Relaxed point defects in CaNiSi2 (Cmcm)

Each is one defect in a periodic cell, named by the atoms that it adds and removes. Nearby atoms may have rearranged, and its site needn't be the most stable one. Unless it was free, the lattice is the bulk crystal's, which may come from another functional.

One Ca vacancy (Ca17Ni18Si36), relaxed in r2SCAN+rVV10:
71
Lattice="-6.0934 -8.3669 0 0 -16.7338 0 0 0 11.6778" pbc="T T T"
Si -4.111 -20.944 0.973
Si -2.013 -17.415 0.973
Ca -4.041 -14.932 0.973
Si -1.982 -12.577 0.973
Ni -4.059 -11.341 0.973
Ni 0 -11.304 0.973
Si -4.081 -9.049 0.973
Si 0 -9.039 0.973
Ca -2.052 -6.565 0.973
Si 0 -4.193 0.973
Ni -2.035 -2.974 0.973
Ni -4.061 -22.124 2.916
Ca -4.057 -18.549 2.911
Si -1.935 -16.029 2.886
Ni -2.032 -13.758 2.916
Si -4.068 -12.557 2.921
Si 0 -12.6 2.854
Ca -2.036 -10.182 2.911
Si -4.159 -7.662 2.886
Si 0 -7.683 2.918
Ni 0 -5.403 2.923
Si -2.026 -4.19 2.921
Ca 0 -1.821 2.919
Si -2.037 -17.403 4.843
Ni 0 -11.365 4.841
Si -4.056 -9.036 4.843
Si -4.051 -20.916 4.866
Ca -4.049 -14.945 4.854
Ca 0 -14.906 4.868
Si -2.042 -12.549 4.866
Ni -4.07 -11.333 4.864
Si 0 -9.075 4.857
Ca -2.044 -6.578 4.854
Si 0 -4.188 4.873
Ni -2.024 -2.966 4.864
Ni -4.054 -22.128 6.812
Ca -4.056 -18.545 6.812
Si -2.014 -16.049 6.812
Ni -2.04 -13.761 6.812
Si -4.069 -12.556 6.812
Si 0 -12.548 6.812
Ca -2.037 -10.178 6.812
Si -4.08 -7.682 6.812
Si 0 -7.703 6.812
Ni 0 -5.417 6.812
Si -2.025 -4.19 6.812
Ca 0 -1.795 6.812
Si -4.051 -20.916 8.758
Si -2.037 -17.403 8.781
Ca -4.049 -14.945 8.77
Ca 0 -14.906 8.756
Si -2.042 -12.549 8.758
Ni 0 -11.365 8.783
Ni -4.07 -11.333 8.76
Si 0 -9.075 8.767
Si -4.056 -9.036 8.781
Ca -2.044 -6.578 8.77
Si 0 -4.188 8.751
Ni -2.024 -2.966 8.76
Ni -4.061 -22.124 10.708
Ca -4.057 -18.549 10.713
Si -1.935 -16.029 10.738
Ni -2.032 -13.758 10.708
Si -4.068 -12.557 10.703
Ca -2.036 -10.182 10.713
Si -4.159 -7.662 10.738
Si 0 -7.683 10.706
Ni 0 -5.403 10.701
Si -2.026 -4.19 10.703
Ca 0 -1.821 10.705
Si 0 -12.6 10.77

One Ni vacancy (Ca18Ni17Si36), relaxed in r2SCAN+rVV10:
71
Lattice="-6.0934 -8.3669 0 0 -16.7338 0 0 0 11.6778" pbc="T T T"
Si -3.966 -20.976 0.973
Si -2.033 -17.411 0.973
Ca -4.09 -14.952 0.973
Ca 0 -14.947 0.973
Si -2.128 -12.609 0.973
Ni -4.047 -11.322 0.973
Si -4.06 -9.045 0.973
Si 0 -8.957 0.973
Ca -2.003 -6.585 0.973
Si 0 -4.166 0.973
Ni -2.046 -2.955 0.973
Ni -4.081 -22.124 2.909
Ca -4.095 -18.553 2.885
Si -2.033 -16.048 2.92
Ni -2.012 -13.758 2.909
Si -4.065 -12.562 2.91
Ca -1.998 -10.186 2.885
Si -4.061 -7.681 2.92
Si 0 -7.645 2.935
Ni 0 -5.368 2.935
Si -2.029 -4.195 2.91
Ca 0 -1.805 2.921
Si 0 -12.593 2.956
Ni 0 -11.322 4.823
Si -4.077 -20.913 4.873
Si -2.043 -17.424 4.861
Ca 0 -14.951 4.893
Ca -4.054 -14.913 4.867
Si -2.016 -12.546 4.873
Ni -4.046 -11.341 4.858
Si -4.05 -9.057 4.861
Si 0 -9.036 4.868
Ca -2.039 -6.546 4.867
Si 0 -4.162 4.877
Ni -2.048 -2.974 4.858
Ni -4.069 -22.131 6.812
Ca -4.074 -18.537 6.812
Si -2.047 -16.057 6.812
Ni -2.024 -13.764 6.812
Si -4.052 -12.554 6.812
Si 0 -12.522 6.812
Ca -2.019 -10.17 6.812
Si -4.047 -7.69 6.812
Si 0 -7.669 6.812
Ni 0 -5.383 6.812
Si -2.041 -4.187 6.812
Ca 0 -1.804 6.812
Ca 0 -14.951 8.731
Si 0 -4.162 8.747
Si -4.077 -20.913 8.751
Si -2.043 -17.424 8.763
Ca -4.054 -14.913 8.757
Si -2.016 -12.546 8.751
Ni -4.046 -11.341 8.767
Ni 0 -11.322 8.801
Si -4.05 -9.057 8.763
Si 0 -9.036 8.756
Ca -2.039 -6.546 8.757
Ni -2.048 -2.974 8.767
Ni -4.081 -22.124 10.716
Ca -4.095 -18.553 10.739
Si -2.033 -16.048 10.704
Ni -2.012 -13.758 10.716
Si -4.065 -12.562 10.714
Si 0 -12.593 10.668
Ca -1.998 -10.186 10.739
Si -4.061 -7.681 10.704
Si 0 -7.645 10.689
Ni 0 -5.368 10.689
Si -2.029 -4.195 10.714
Ca 0 -1.805 10.703

One Si vacancy (Ca18Ni18Si35), relaxed in r2SCAN+rVV10:
71
Lattice="-6.0934 -8.3669 0 0 -16.7338 0 0 0 11.6778" pbc="T T T"
Si -3.912 -20.959 0.973
Si -2.05 -17.409 0.973
Ca -4.15 -14.993 0.973
Ca 0 -14.931 0.973
Si -2.182 -12.592 0.973
Ni 0 -11.843 0.973
Ni -4.071 -11.292 0.973
Si -4.043 -9.042 0.973
Ca -1.944 -6.626 0.973
Si 0 -4.144 0.973
Ni -2.023 -2.925 0.973
Ni -4.06 -22.152 2.931
Ca -4.174 -18.519 2.861
Si -2.055 -16.056 2.913
Ni -2.034 -13.785 2.931
Si -4.035 -12.55 2.89
Ca -1.92 -10.152 2.861
Si -4.038 -7.689 2.913
Ni 0 -5.349 2.922
Si -2.058 -4.183 2.89
Ca 0 -1.8 2.925
Si 0 -7.637 3.013
Si 0 -12.595 3.08
Ni -4.036 -11.351 4.843
Ni -2.058 -2.984 4.843
Si -4.11 -20.897 4.862
Si -2.058 -17.436 4.852
Ca 0 -14.989 4.894
Ca -4.06 -14.9 4.874
Si -1.983 -12.53 4.862
Ni 0 -11.253 4.9
Si -4.036 -9.069 4.852
Si 0 -8.965 4.895
Ca -2.034 -6.533 4.874
Si 0 -4.154 4.875
Ni -4.073 -22.129 6.812
Ca -4.077 -18.525 6.812
Si -2.065 -16.063 6.812
Ni -2.02 -13.762 6.812
Si -4.051 -12.539 6.812
Si 0 -12.547 6.812
Ca -2.016 -10.159 6.812
Si -4.029 -7.697 6.812
Si 0 -7.621 6.812
Ni 0 -5.342 6.812
Si -2.042 -4.172 6.812
Ca 0 -1.796 6.812
Ca 0 -14.989 8.73
Ni 0 -11.253 8.725
Si 0 -8.965 8.729
Si 0 -4.154 8.749
Si -4.11 -20.897 8.762
Si -2.058 -17.436 8.772
Ca -4.06 -14.9 8.75
Si -1.983 -12.53 8.762
Ni -4.036 -11.351 8.781
Si -4.036 -9.069 8.772
Ca -2.034 -6.533 8.75
Ni -2.058 -2.984 8.781
Si 0 -12.595 10.544
Si 0 -7.637 10.611
Ni -4.06 -22.152 10.693
Si -2.055 -16.056 10.711
Ni -2.034 -13.785 10.693
Si -4.035 -12.55 10.734
Si -4.038 -7.689 10.711
Ni 0 -5.349 10.702
Si -2.058 -4.183 10.734
Ca 0 -1.8 10.7
Ca -4.174 -18.519 10.763
Ca -1.92 -10.152 10.763
